Relaxed structures: R-3m Bi2Te2Se(0001) on P-3m1 HfS2(0001)

3 cells of Bi2Te2Se(0001) on 4 of HfS2(0001), with [1-100] along [11-20]; the film is strained by −2.7% and −2.7% in the plane and +3.8% along its normal. The learned potential PET-MAD placed the film on the substrate, for up to three pairs of terminations. DFT then relaxed up to 6 Å on each side of the interface, with the rest of the substrate held and the rest of the film rigid, and the same atoms of each slab alone.

The interface (18 Bi, 16 Hf, 32 S, 9 Se and 18 Te atoms), relaxed in r2SCAN+rVV10:
93
Lattice="7.2596 0 0 -3.6298 6.287 0 0 0 67.2" pbc="T T F"
S 1.813 1.04 7.269
S 5.443 1.04 7.269
S -0.002 4.183 7.269
S 3.628 4.183 7.269
Hf 1.81 3.13 8.705
Hf 5.439 3.13 8.705
Hf -0.005 6.273 8.705
Hf 3.624 6.273 8.705
S -0.003 2.088 10.14
S 3.626 2.088 10.14
S -1.818 5.232 10.14
S 1.812 5.232 10.14
S 1.815 1.048 13.151
S 5.445 1.048 13.151
S 0 4.191 13.151
S 3.63 4.191 13.151
Hf 0 0 14.587
Hf 3.63 0 14.587
Hf -1.815 3.143 14.587
Hf 1.815 3.143 14.587
S 0 2.096 16.023
S 3.63 2.096 16.023
S -1.815 5.239 16.023
S 1.815 5.239 16.023
S 1.815 1.048 19.036
S 5.445 1.048 19.036
S 0 4.191 19.036
S 3.63 4.191 19.036
Hf 0 0 20.472
Hf 3.63 0 20.472
Hf -1.815 3.143 20.472
Hf 1.815 3.143 20.472
S 0 2.096 21.908
S 3.63 2.096 21.908
S -1.815 5.239 21.908
S 1.815 5.239 21.908
S 1.816 1.061 24.889
S 5.443 1.057 24.883
S 0.003 4.208 24.884
S 3.625 4.206 24.881
Hf -0.001 0.01 26.32
Hf 3.631 0.015 26.324
Hf -1.816 3.157 26.313
Hf 1.812 3.158 26.321
S -0.009 2.103 27.75
S 3.628 2.12 27.758
S -1.808 5.251 27.754
S 1.815 5.252 27.772
Te 4.235 0.91 31.145
Te 4.221 5.104 31.149
Te 0.612 3.024 31.155
Bi 6.652 0.918 32.946
Bi -0.609 5.112 32.949
Bi 3.026 3.01 32.954
Se 1.813 5.11 34.845
Se 1.81 0.917 34.856
Se 5.445 3.013 34.854
Bi 4.233 0.918 36.747
Bi 0.604 3.013 36.747
Bi 4.233 5.109 36.747
Te 6.652 0.917 38.561
Te 3.022 3.013 38.561
Te -0.608 5.109 38.561
Te 1.815 0.917 41.838
Te 5.445 3.012 41.838
Te 1.815 5.108 41.838
Bi 4.235 0.916 43.652
Bi 0.606 3.012 43.652
Bi 4.235 5.107 43.652
Se 6.653 0.916 45.555
Se 3.023 3.012 45.555
Se -0.607 5.108 45.555
Bi 1.813 0.918 47.457
Bi 5.443 3.013 47.457
Bi 1.813 5.109 47.457
Te 4.232 0.917 49.271
Te 0.602 3.013 49.271
Te 4.232 5.109 49.271
Te 6.655 0.917 52.548
Te 3.025 3.012 52.548
Te -0.605 5.108 52.548
Bi 1.816 0.916 54.362
Bi 5.445 3.012 54.362
Bi 1.816 5.107 54.362
Se 4.236 0.918 56.255
Se 0.606 3.014 56.255
Se 4.236 5.11 56.255
Bi 6.658 0.92 58.158
Bi 3.028 3.016 58.158
Bi -0.602 5.112 58.158
Te 1.819 0.921 59.97
Te 5.449 3.017 59.97
Te 1.819 5.112 59.97

The strained slab of R-3m Bi2Te2Se(0001) alone (18 Bi, 9 Se and 18 Te atoms), relaxed in r2SCAN+rVV10:
45
Lattice="7.2596 0 0 -3.6298 6.287 0 0 0 43.2" pbc="T T F"
Te 4.23 0.917 7.191
Te 0.6 3.013 7.191
Te 4.23 5.109 7.191
Bi 6.65 0.917 8.992
Bi 3.02 3.013 8.992
Bi -0.61 5.108 8.992
Se 1.809 0.916 10.892
Se 5.439 3.012 10.892
Se 1.809 5.107 10.892
Bi 4.231 0.917 12.792
Bi 0.601 3.013 12.792
Bi 4.231 5.109 12.792
Te 6.649 0.917 14.606
Te 3.019 3.013 14.606
Te -0.611 5.109 14.606
Te 1.812 0.917 17.883
Te 5.442 3.012 17.883
Te 1.812 5.108 17.883
Bi 4.233 0.916 19.697
Bi 0.603 3.011 19.697
Bi 4.233 5.107 19.697
Se 6.65 0.916 21.6
Se 3.02 3.012 21.6
Se -0.61 5.108 21.6
Bi 1.811 0.917 23.502
Bi 5.441 3.013 23.502
Bi 1.811 5.109 23.502
Te 4.229 0.917 25.316
Te 0.599 3.013 25.316
Te 4.229 5.109 25.316
Te 6.652 0.917 28.593
Te 3.022 3.012 28.593
Te -0.608 5.108 28.593
Bi 1.813 0.916 30.407
Bi 5.443 3.011 30.407
Bi 1.813 5.107 30.407
Se 4.233 0.918 32.3
Se 0.603 3.014 32.3
Se 4.233 5.109 32.3
Bi 6.655 0.92 34.203
Bi 3.025 3.016 34.203
Bi -0.605 5.112 34.203
Te 1.817 0.921 36.015
Te 5.446 3.017 36.015
Te 1.817 5.112 36.015
